Relaxed structures: Fm-3m ScAs(100) on R-3m PdCoO2(01-12)

7 cells of ScAs(100) on 6 of PdCoO2(01-12), with [001] along [2-1-10]; the film is strained by +3.0% and −3.9% in the plane and +0.4% along its normal. The learned potential PET-MAD placed the film on the substrate, for up to three pairs of terminations. DFT then relaxed up to 6 Å on each side of the interface, with the rest of the substrate held and the rest of the film rigid, and the same atoms of each slab alone.

The interface (35 As, 30 Co, 60 O, 30 Pd and 35 Sc atoms), relaxed in r2SCAN+rVV10:
190
Lattice="-5.634 0 0 -2.817 -18.3991 0 0 0 38.4" pbc="T T F"
O -7.042 -16.031 7.505
O -4.225 -16.031 7.505
O -7.042 -9.898 7.505
O -4.225 -9.898 7.505
O -4.225 -3.765 7.505
O -1.408 -3.765 7.505
Co -5.633 -14.989 8.048
Co -2.816 -14.989 8.048
Co -5.633 -8.856 8.048
Co -2.816 -8.856 8.048
Co -5.633 -2.723 8.048
Co -2.816 -2.723 8.048
Pd -7.04 -17.915 8.075
Pd -4.223 -17.915 8.075
Pd -7.04 -11.782 8.075
Pd -4.223 -11.782 8.075
Pd -4.223 -5.649 8.075
Pd -1.406 -5.649 8.075
O -7.041 -13.764 8.491
O -4.224 -13.764 8.491
O -4.224 -7.631 8.491
O -1.407 -7.631 8.491
O -4.224 -1.498 8.491
O -1.407 -1.498 8.491
O -5.633 -15.354 9.85
O -2.816 -15.354 9.85
O -5.633 -9.221 9.85
O -2.816 -9.221 9.85
O -5.633 -3.088 9.85
O -2.816 -3.088 9.85
Pd -5.633 -17.284 10.382
Pd -2.816 -17.284 10.382
Co -7.043 -14.214 10.354
Co -4.226 -14.214 10.354
Pd -5.633 -11.15 10.382
Pd -2.816 -11.15 10.382
Co -4.226 -8.081 10.354
Co -1.409 -8.081 10.354
Pd -5.633 -5.018 10.382
Pd -2.816 -5.018 10.382
Co -4.226 -1.947 10.354
Co -1.409 -1.947 10.354
O -5.633 -13.076 10.891
O -2.816 -13.076 10.891
O -5.633 -6.943 10.891
O -2.816 -6.943 10.891
O -5.633 -0.81 10.891
O -2.816 -0.81 10.891
O -7.041 -14.699 12.187
O -4.224 -14.699 12.187
O -4.224 -8.566 12.187
O -1.407 -8.566 12.187
O -4.224 -2.433 12.187
O -1.407 -2.433 12.187
Pd -7.043 -16.627 12.715
Pd -4.226 -16.627 12.715
Co -5.634 -13.56 12.715
Co -2.817 -13.56 12.715
Pd -7.043 -10.493 12.715
Pd -4.225 -10.493 12.715
Co -5.634 -7.427 12.715
Co -2.817 -7.427 12.715
Pd -4.226 -4.36 12.715
Pd -1.409 -4.36 12.715
Co -5.634 -1.294 12.715
Co -2.817 -1.294 12.715
O -7.045 -12.414 13.234
O -4.229 -12.414 13.235
O -4.22 -6.282 13.243
O -1.407 -6.283 13.248
O -4.225 -0.151 13.236
O -1.413 -0.151 13.249
O -5.649 -14.041 14.536
O -2.833 -14.04 14.536
O -5.612 -7.909 14.536
O -2.799 -7.908 14.549
O -5.644 -1.777 14.535
O -2.825 -1.78 14.551
Pd -5.648 -15.976 15.034
Pd -5.637 -9.841 15.025
Pd -5.633 -3.717 15.011
Pd -2.837 -15.973 15.067
Co -7.075 -12.89 15.058
Co -4.232 -12.891 15.061
Pd -2.82 -9.831 15.084
Co -4.195 -6.759 15.079
Co -1.386 -6.767 15.084
Pd -2.784 -3.704 15.085
Co -4.246 -0.622 15.071
Co -1.417 -0.64 15.085
O -5.644 -17.896 15.592
O -2.841 -17.887 15.575
O -5.655 -11.758 15.567
O -2.839 -11.749 15.604
O -5.613 -5.615 15.56
O -2.774 -5.626 15.637
O -7.142 -13.373 16.868
O -4.205 -13.378 16.876
O -4.157 -7.268 16.897
O -1.368 -7.279 16.915
O -4.301 -1.08 16.89
O -1.395 -1.125 16.946
Pd -4.227 -3.033 17.29
Pd -7.082 -15.287 17.362
Pd -4.262 -15.301 17.371
Co -5.676 -12.342 17.362
Pd -7.034 -9.229 17.401
Pd -4.239 -9.217 17.392
Co -5.552 -6.157 17.422
Co -2.858 -0.018 17.423
Co -2.857 -18.276 17.487
Co -2.865 -12.197 17.524
Co -2.772 -6.138 17.518
Pd -1.353 -3.107 17.497
O -6.984 -17.197 17.92
O -4.375 -17.21 17.947
O -6.977 -11.154 17.954
O -4.387 -11.144 17.958
O -4.154 -4.925 17.958
O -1.316 -5.088 18.058
As -5.746 -14.035 19.509
Sc -5.733 -16.816 19.632
Sc -5.737 -11.304 19.744
As -5.799 -8.649 19.685
Sc -3.261 -3.821 19.676
As -3.024 -1.075 19.793
Sc -2.942 -14.261 19.906
Sc -2.965 -8.998 19.905
Sc -6.14 -6.03 19.94
As -2.914 -11.698 20.028
As -3.188 -6.448 19.987
As -5.967 -3.457 20.004
As -2.908 -16.817 20.128
Sc -0.21 -0.963 20.116
As -5.841 -16.747 22.594
As -3.014 -14.159 22.632
Sc -5.828 -14.144 22.614
As -5.832 -11.511 22.585
Sc -5.857 -8.89 22.621
As -3.041 -8.908 22.628
Sc -3.076 -6.248 22.646
As -3.103 -3.621 22.6
Sc -3.048 -0.984 22.602
Sc -3.04 -16.763 22.734
Sc -3.024 -11.536 22.666
As -5.903 -6.258 22.65
Sc -5.909 -3.623 22.677
As -0.235 -0.994 22.72
Sc -5.866 -16.774 25.372
As -3.049 -16.774 25.372
As -5.866 -14.145 25.372
Sc -3.049 -14.145 25.372
Sc -5.866 -11.517 25.372
As -3.049 -11.517 25.372
As -5.866 -8.888 25.372
Sc -3.049 -8.888 25.372
Sc -5.866 -6.26 25.372
As -3.049 -6.26 25.372
As -5.866 -3.631 25.372
Sc -3.049 -3.631 25.372
As -3.049 -1.003 25.372
Sc -0.232 -1.003 25.372
As -5.869 -16.772 28.092
Sc -3.048 -16.772 28.117
Sc -5.865 -14.144 28.117
As -3.052 -14.144 28.092
As -5.869 -11.515 28.092
Sc -3.048 -11.515 28.117
Sc -5.865 -8.887 28.117
As -3.052 -8.887 28.092
As -5.869 -6.258 28.092
Sc -3.048 -6.258 28.117
Sc -5.865 -3.63 28.117
As -3.052 -3.63 28.092
Sc -3.048 -1.002 28.117
As -0.235 -1.001 28.092
Sc -5.87 -16.769 30.735
Sc -3.053 -14.14 30.735
Sc -5.87 -11.512 30.735
Sc -3.053 -8.883 30.735
Sc -5.87 -6.255 30.735
Sc -3.053 -3.626 30.735
Sc -0.236 -0.998 30.735
As -3.049 -16.77 30.922
As -5.866 -14.142 30.922
As -3.049 -11.513 30.922
As -5.866 -8.885 30.922
As -3.049 -6.256 30.922
As -5.866 -3.628 30.922
As -3.049 -1 30.922

The strained slab of Fm-3m ScAs(100) alone (35 As and 35 Sc atoms), relaxed in r2SCAN+rVV10:
70
Lattice="-5.634 0 0 -2.817 -18.3991 0 0 0 25.6" pbc="T T F"
As -3.078 -16.72 7.249
As -5.895 -14.094 7.249
As -3.078 -11.464 7.248
As -3.078 -6.206 7.25
As -5.894 -3.579 7.249
As -3.077 -0.95 7.25
As -5.895 -8.836 7.25
Sc -5.898 -16.719 7.438
Sc -3.081 -14.09 7.439
Sc -5.901 -11.463 7.436
Sc -3.081 -8.834 7.438
Sc -5.9 -6.205 7.438
Sc -3.082 -3.576 7.437
Sc -0.261 -0.947 7.437
As -5.896 -16.722 10.08
Sc -3.08 -16.724 10.055
Sc -5.897 -14.094 10.056
As -3.08 -14.093 10.082
As -5.897 -11.466 10.08
Sc -3.08 -11.465 10.053
Sc -5.898 -8.839 10.055
As -3.08 -8.837 10.081
As -5.896 -6.208 10.081
Sc -3.078 -6.208 10.055
Sc -5.896 -3.581 10.054
As -3.079 -3.58 10.081
Sc -3.079 -0.952 10.053
As -0.262 -0.952 10.081
Sc -5.894 -16.724 12.801
As -3.076 -16.724 12.801
As -5.894 -14.095 12.801
Sc -3.076 -14.095 12.801
Sc -5.894 -11.467 12.801
As -3.076 -11.467 12.801
As -5.894 -8.839 12.801
Sc -3.076 -8.839 12.801
Sc -5.894 -6.21 12.801
As -3.076 -6.21 12.801
As -5.894 -3.582 12.801
Sc -3.076 -3.582 12.801
As -3.076 -0.953 12.801
Sc -0.26 -0.953 12.801
As -5.896 -16.722 15.521
Sc -3.076 -16.723 15.546
Sc -5.893 -14.094 15.546
As -3.079 -14.094 15.521
As -5.896 -11.465 15.521
Sc -3.076 -11.466 15.546
Sc -5.893 -8.837 15.546
As -3.079 -8.837 15.521
As -5.896 -6.209 15.521
Sc -3.076 -6.209 15.546
Sc -5.893 -3.58 15.546
As -3.079 -3.58 15.521
Sc -3.076 -0.952 15.546
As -0.263 -0.952 15.521
Sc -5.897 -16.719 18.164
Sc -3.08 -14.091 18.164
Sc -5.897 -11.462 18.164
Sc -3.08 -8.834 18.164
Sc -5.897 -6.205 18.164
Sc -3.08 -3.577 18.164
Sc -0.263 -0.948 18.164
As -3.077 -16.721 18.352
As -5.894 -14.092 18.352
As -3.077 -11.464 18.352
As -5.894 -8.835 18.352
As -3.077 -6.207 18.352
As -5.894 -3.578 18.352
As -3.077 -0.95 18.352
